Relaxed structures: amorphous In57Zn35W8 oxide

A learned potential made each cell by melting and quenching, and DFT then relaxed it at 0 K.

A cell of the glass, with its volume free (In24O60W3Zn15), relaxed in r2SCAN+rVV10:
102
Lattice="10.9868 0 0 0 10.9868 0 0 0 10.9868" pbc="T T T"
O 4.73 4.488 0.084
O 2.412 7.971 0.209
In 5.66 9.356 0.326
O 0.986 10.768 0.271
In 0.845 6.452 0.537
In 7.614 0.953 0.577
O 7.805 5.272 1.043
In 9.434 3.905 1.064
O 10.42 8.006 1.12
O 2.972 2.341 1.242
O 7.296 8.098 1.198
O 3.795 9.912 1.346
O 10.804 2.266 1.387
O 4.668 7.135 1.426
Zn 2.347 0.444 1.547
O 9.138 10.737 1.54
O 6.489 10.609 1.832
O 0.055 4.979 1.852
In 4.449 3.679 2.009
W 3.225 8.274 2.2
O 8.379 2.368 2.264
O 5.939 2.347 2.484
In 1.388 3.139 2.524
In 6.548 6.619 2.484
O 1.892 7.062 2.531
Zn 7.962 9.44 2.592
Zn 5.358 0.473 3.046
In 10.192 0.847 2.972
O 2.902 4.495 3.008
O 1.928 9.529 2.976
In 0.123 8.489 3.099
O 1.272 1.054 3.218
O 6.001 4.777 3.263
W 7.296 3.381 3.467
O 4.31 8.242 3.627
O 8.657 4.542 3.719
Zn 10.495 5.294 3.783
O 9.476 9.708 3.869
O 3.94 0.898 4.148
O 7.154 7.956 4.119
O 10.382 7.064 4.338
O 0.685 3.914 4.503
In 2.271 10.858 4.749
Zn 2.456 4.772 4.795
O 6.398 10.838 4.85
O 9.88 1.444 4.982
O 7.217 2.504 4.984
In 5.593 8.9 5.246
In 8.959 8.184 5.35
In 8.16 0.568 5.652
Zn 5.063 1.271 5.685
O 4.827 3.25 5.711
O 0.924 9.514 5.729
O 3.771 9.483 6.017
In 10.947 2.865 6.228
O 3.391 5.455 6.203
O 1.594 1.268 6.277
O 6.192 5.72 6.54
O 9.062 9.885 6.734
Zn 2.295 8.675 6.921
W 4.92 4.442 7.029
O 9.046 7.002 7.028
In 0.065 10.752 7.148
O 9.068 3.879 7.342
O 6.248 8.891 7.332
O 0.728 4.37 7.434
Zn 7.955 5.419 7.351
O 4.746 0.861 7.563
O 7.492 0.978 7.6
In 2.787 1.481 7.952
O 10.55 1.586 7.972
O 1.483 7.35 7.969
Zn 4.575 9.843 8.001
In 2.302 5.459 8.07
O 3.512 3.559 8.156
O 6.102 3.585 8.17
Zn 5.97 7.187 8.303
In 10.439 7.716 8.34
O 2.731 10.253 8.446
O 4.407 5.952 8.482
In 7.729 10.029 8.474
In 8.652 2.333 8.692
Zn 10.389 4.682 8.727
Zn 5.948 1.626 8.845
O 0.138 9.578 8.958
O 7.251 5.975 9.264
O 2.001 2.039 9.722
O 4.963 8.278 9.723
O 8.716 8.636 9.666
O 10.311 6.259 9.914
O 9.172 0.587 10.04
Zn 1.983 9.521 10.018
O 6.392 10.836 9.975
O 9.903 3.396 10.095
Zn 6.461 4.398 10.147
In 0.139 1.588 10.326
O 7.102 2.535 10.293
O 2.169 5.299 10.302
Zn 3.057 3.472 10.385
In 3.975 6.508 10.482
In 8.414 6.886 10.787
In 10.099 9.763 10.906

A cell of the glass, with its volume free (In24O59W3Zn14), relaxed in r2SCAN+rVV10:
100
Lattice="10.8875 0 0 0 10.8875 0 0 0 10.8875" pbc="T T T"
In 4.873 1.229 0.129
Zn 10.398 5.184 0.171
O 8.147 9.715 0.265
O 9.924 7.132 0.401
O 1.376 5.136 0.496
Zn 0.368 8.485 0.755
O 3.636 2.837 0.905
In 7.633 3.446 0.856
O 6.155 5.053 0.919
O 4.531 8.179 0.86
In 2.769 6.646 0.997
O 9.161 2.012 1.165
In 6.393 9.17 1.263
O 0.283 10.315 1.302
Zn 8.307 6.529 1.377
Zn 1.812 2.026 1.586
In 9.183 10.877 1.582
In 3.277 9.828 1.73
O 9.084 4.823 1.805
O 5.095 10.865 1.879
O 6.281 2.685 2.346
In 4.743 4.135 2.363
O 1.971 8.42 2.545
O 7.234 7.54 2.585
O 2.325 0.519 2.731
Zn 10.031 2.495 2.847
O 3.195 5.689 2.791
O 7.54 10.329 2.836
O 0.933 3.145 2.889
In 6.175 0.955 3.412
O 9.971 0.614 3.535
In 0.746 10.17 3.502
Zn 9.646 5.035 3.621
O 5.812 5.332 3.917
Zn 3.077 7.393 3.871
O 5.024 7.985 3.853
O 3.728 3.244 4.135
In 1.855 4.487 4.119
W 6.518 7.068 4.229
Zn 3.009 1.424 4.3
O 10.197 8.803 4.275
O 9.06 3.248 4.383
O 0.202 5.712 4.734
O 8.218 5.98 4.674
In 8.622 10.157 4.695
O 4.641 0.518 4.794
O 7.011 0.534 5.331
O 7.489 8.35 5.297
O 1.597 0.542 5.371
O 2.69 8.345 5.429
Zn 7.87 4.297 5.666
In 4.819 4.454 5.66
O 3.004 5.423 5.697
In 9.888 7.223 5.672
In 10.045 2.204 5.864
O 1.012 3.216 6.101
O 9.655 0.255 6.244
O 5.672 6.596 6.165
W 5.498 0.228 6.503
O 6.322 3.408 6.468
In 1.685 9.746 6.565
In 3.846 7.434 6.902
O 5.424 9.371 6.862
O 0.073 8.478 7.067
O 3.962 0.889 7.231
O 8.943 3.478 7.207
In 2.098 1.789 7.255
In 1.583 4.926 7.269
O 8.656 6.55 7.316
In 6.997 7.793 7.406
O 6.552 0.857 7.846
O 2.868 8.997 8.091
In 9.895 10.341 8.099
O 1.011 0.337 8.194
O 2.664 6.387 8.212
O 2.741 3.44 8.309
In 7.349 2.739 8.378
Zn 9.259 5.085 8.373
O 8.114 9.183 8.447
O 0.186 5.634 8.672
In 1.055 7.619 8.823
O 5.307 7.403 8.895
O 6.463 4.862 8.991
O 8.946 1.113 9.135
Zn 7.399 10.78 9.517
O 10.759 9.259 9.695
In 4.021 9.08 9.76
Zn 8.906 8.267 10.025
O 9.038 4.036 10.062
W 5.777 5.99 10.137
Zn 1.169 0.064 10.209
Zn 10.035 2.285 10.236
O 5.671 10.288 10.193
O 6.503 2.319 10.283
In 2.461 3.812 10.282
O 4.02 5.522 10.498
O 1.037 2.107 10.645
O 2.075 8.099 10.636
O 7.182 7.116 10.682
O 3.071 10.825 10.733

A cell of the glass, with its volume free (In24O60W3Zn15), relaxed in r2SCAN+rVV10:
102
Lattice="10.9974 0 0 0 10.9974 0 0 0 10.9974" pbc="T T T"
O 9.383 4.559 0.246
O 6.413 4.92 0.296
O 3.105 6.295 0.385
In 1.296 9.879 0.359
In 4.713 10.38 0.488
O 8.222 1.731 0.678
O 0.328 2.794 0.748
O 5.197 1.409 0.869
Zn 3.099 2.123 0.934
O 6.936 9.511 1.012
In 4.549 4.859 1.193
O 2.529 0.366 1.26
Zn 7.681 3.731 1.329
In 6.739 7.403 1.33
O 10.223 10.782 1.335
O 0.251 5.921 1.396
Zn 1.908 7.028 1.687
W 10.706 4.143 1.784
In 8.154 10.941 1.933
O 1.34 8.803 2.122
O 4.326 9.39 2.285
O 3.64 3.404 2.367
O 5.363 6.378 2.601
Zn 5.303 2.12 2.74
O 8.213 6.784 2.701
O 9.224 3.816 2.808
O 6.408 3.708 2.886
Zn 10.853 9.834 2.956
Zn 2.726 10.44 3.038
O 0.875 4.061 3.124
O 8.799 9.362 3.287
O 6.906 0.784 3.383
O 2.622 6.327 3.394
Zn 5.438 10.499 3.578
Zn 2.686 4.376 3.738
In 4.276 7.772 3.777
O 4.058 0.896 3.866
O 1.007 0.083 4.036
W 9.033 7.682 4.051
In 5.887 5.111 4.321
O 10.094 6.171 4.487
O 10.714 8.559 4.468
O 5.892 8.933 4.454
O 2.649 8.834 4.564
O 10.331 2.065 4.714
In 1.203 7.199 4.651
In 9.252 3.871 4.996
Zn 7.11 1.004 5.25
O 4.063 4.166 5.166
W 0.613 1.076 5.474
In 3.65 2.069 5.547
O 1.598 2.74 5.549
O 8.037 7.707 5.538
O 5.023 6.698 5.64
O 7.503 4.93 5.672
O 8.236 2.323 6.18
Zn 2.902 9.572 6.229
O 5.541 1.944 6.321
O 1.737 6.073 6.266
O 2.31 0.544 6.434
In 6.159 8.577 6.438
O 10.579 0.224 6.73
Zn 1.028 4.254 6.726
O 7.251 10.629 6.721
O 10.133 4.522 6.848
In 3.758 5.56 6.893
In 8.759 6.36 7.052
In 6.805 3.515 7.238
O 4.515 9.679 7.27
In 8.714 0.92 7.745
O 10.251 7.585 7.716
O 1.598 9.145 7.677
In 5.596 0.412 7.879
Zn 1.172 7.145 7.903
O 2.522 4.008 7.958
O 7.091 7.618 8.075
O 5.262 4.629 8.211
O 8.017 4.935 8.467
In 10.677 9.476 8.524
O 3.007 6.671 8.602
In 2.539 10.813 8.626
O 6.998 1.977 8.71
O 3.932 1.269 8.814
O 9.982 2.118 8.945
Zn 4.068 3.126 8.876
In 9.791 4.089 9.109
O 8.956 10.401 9.264
O 0.282 5.524 9.388
In 6.511 5.981 9.481
O 0.732 0.093 9.699
In 2.239 5.077 9.838
In 7.367 9.045 9.785
O 6.032 10.624 9.791
Zn 3.732 7.74 10.014
O 0.282 8.356 10.289
O 3.179 9.549 10.27
Zn 6.618 1.514 10.539
O 5.597 7.617 10.494
O 3.452 3.607 10.681
O 8.185 7.275 10.665
In 10.154 1.175 10.769
In 10.143 6.727 10.768

A cell of the glass, with its volume free (In24O59W3Zn14), relaxed in r2SCAN+rVV10:
100
Lattice="10.9396 0 0 0 10.9396 0 0 0 10.9396" pbc="T T T"
O 6.084 0.777 0.129
O 8.503 9.372 0.111
Zn 1.799 1.437 0.242
In 9.777 2.735 0.406
O 3.362 2.882 0.603
Zn 9.592 10.831 0.919
O 5.845 3.466 1.039
O 5.411 8.678 1.011
Zn 1.283 8.95 1.045
O 4.773 5.754 1.078
O 8.025 6.381 1.089
In 4.622 10.675 1.219
Zn 7.416 8.279 1.297
O 10.437 4.615 1.351
W 4.099 4.136 1.694
O 0.739 1.917 1.774
O 8.902 1.44 1.899
In 6.949 2.002 2.055
O 2.454 4.941 2.213
Zn 4.312 7.421 2.156
O 2.454 7.909 2.156
O 0.032 10.087 2.242
Zn 0.979 3.684 2.38
O 3.075 10.842 2.594
In 8.984 5.333 2.731
O 5.808 0.439 2.976
O 7.699 3.714 3.029
In 1.348 6.556 3.19
O 10.25 7.167 3.22
O 7.641 8.685 3.221
In 1.179 0.63 3.324
O 4.488 3.52 3.323
In 9.719 9.204 3.619
O 5.059 6.842 3.811
O 0.17 4.793 3.922
Zn 7.149 10.516 4.067
O 1.394 2.58 4.386
In 4.035 10.688 4.437
O 8.306 5.76 4.657
In 6.887 7.335 4.704
O 8.876 10.722 4.793
Zn 7.809 3.825 4.956
O 9.608 2.791 5.18
O 1.756 6.863 5.188
O 1.849 10.927 5.202
Zn 4.714 3.378 5.267
W 0.206 3.577 5.389
In 3.815 6.698 5.507
In 10.049 6.844 5.482
O 10.731 8.826 5.505
O 3.561 8.875 5.523
O 4.16 1.517 5.611
O 5.88 10.233 5.594
Zn 1.652 8.935 5.801
O 6.535 2.834 5.952
O 8.352 7.982 6.221
O 4.044 4.803 6.339
Zn 5.942 1.023 6.422
O 10.693 5.159 6.424
O 5.766 7.211 6.484
Zn 9.21 9.819 6.478
In 2.441 1.385 6.761
O 1.084 3.05 6.965
In 4.904 9.071 7.141
O 7.72 5.075 7.403
O 9.314 2.716 7.911
In 7.389 7.138 7.936
In 7.289 3.054 7.962
O 3.547 10.482 8.028
O 1.106 0.477 8.195
In 9.616 4.779 8.223
O 3.761 7.322 8.154
O 1.295 8.748 8.229
O 6.371 1.122 8.316
In 4.616 5.246 8.284
O 9.251 10.184 8.325
O 3.333 2.491 8.357
Zn 10.239 1.189 8.676
O 6.276 9.064 8.788
In 1.758 3.702 9.013
O 9.165 6.996 9.013
W 2.079 10.147 9.158
O 5.768 3.723 9.266
O 0.396 5.334 9.259
In 1.858 6.95 9.349
O 6.067 6.39 9.505
Zn 9.89 8.782 9.562
In 7.5 10.721 9.602
In 4.78 1.854 9.71
O 3.032 5.216 9.653
In 4.863 7.997 10.013
O 0.53 2.454 10.065
O 9.097 1.043 10.259
O 8.662 4.277 10.251
O 2.908 8.685 10.314
O 3.315 0.373 10.484
O 0.897 10.43 10.596
In 9.893 6.096 10.836
O 0.283 7.712 10.763
In 6.76 4.983 10.884
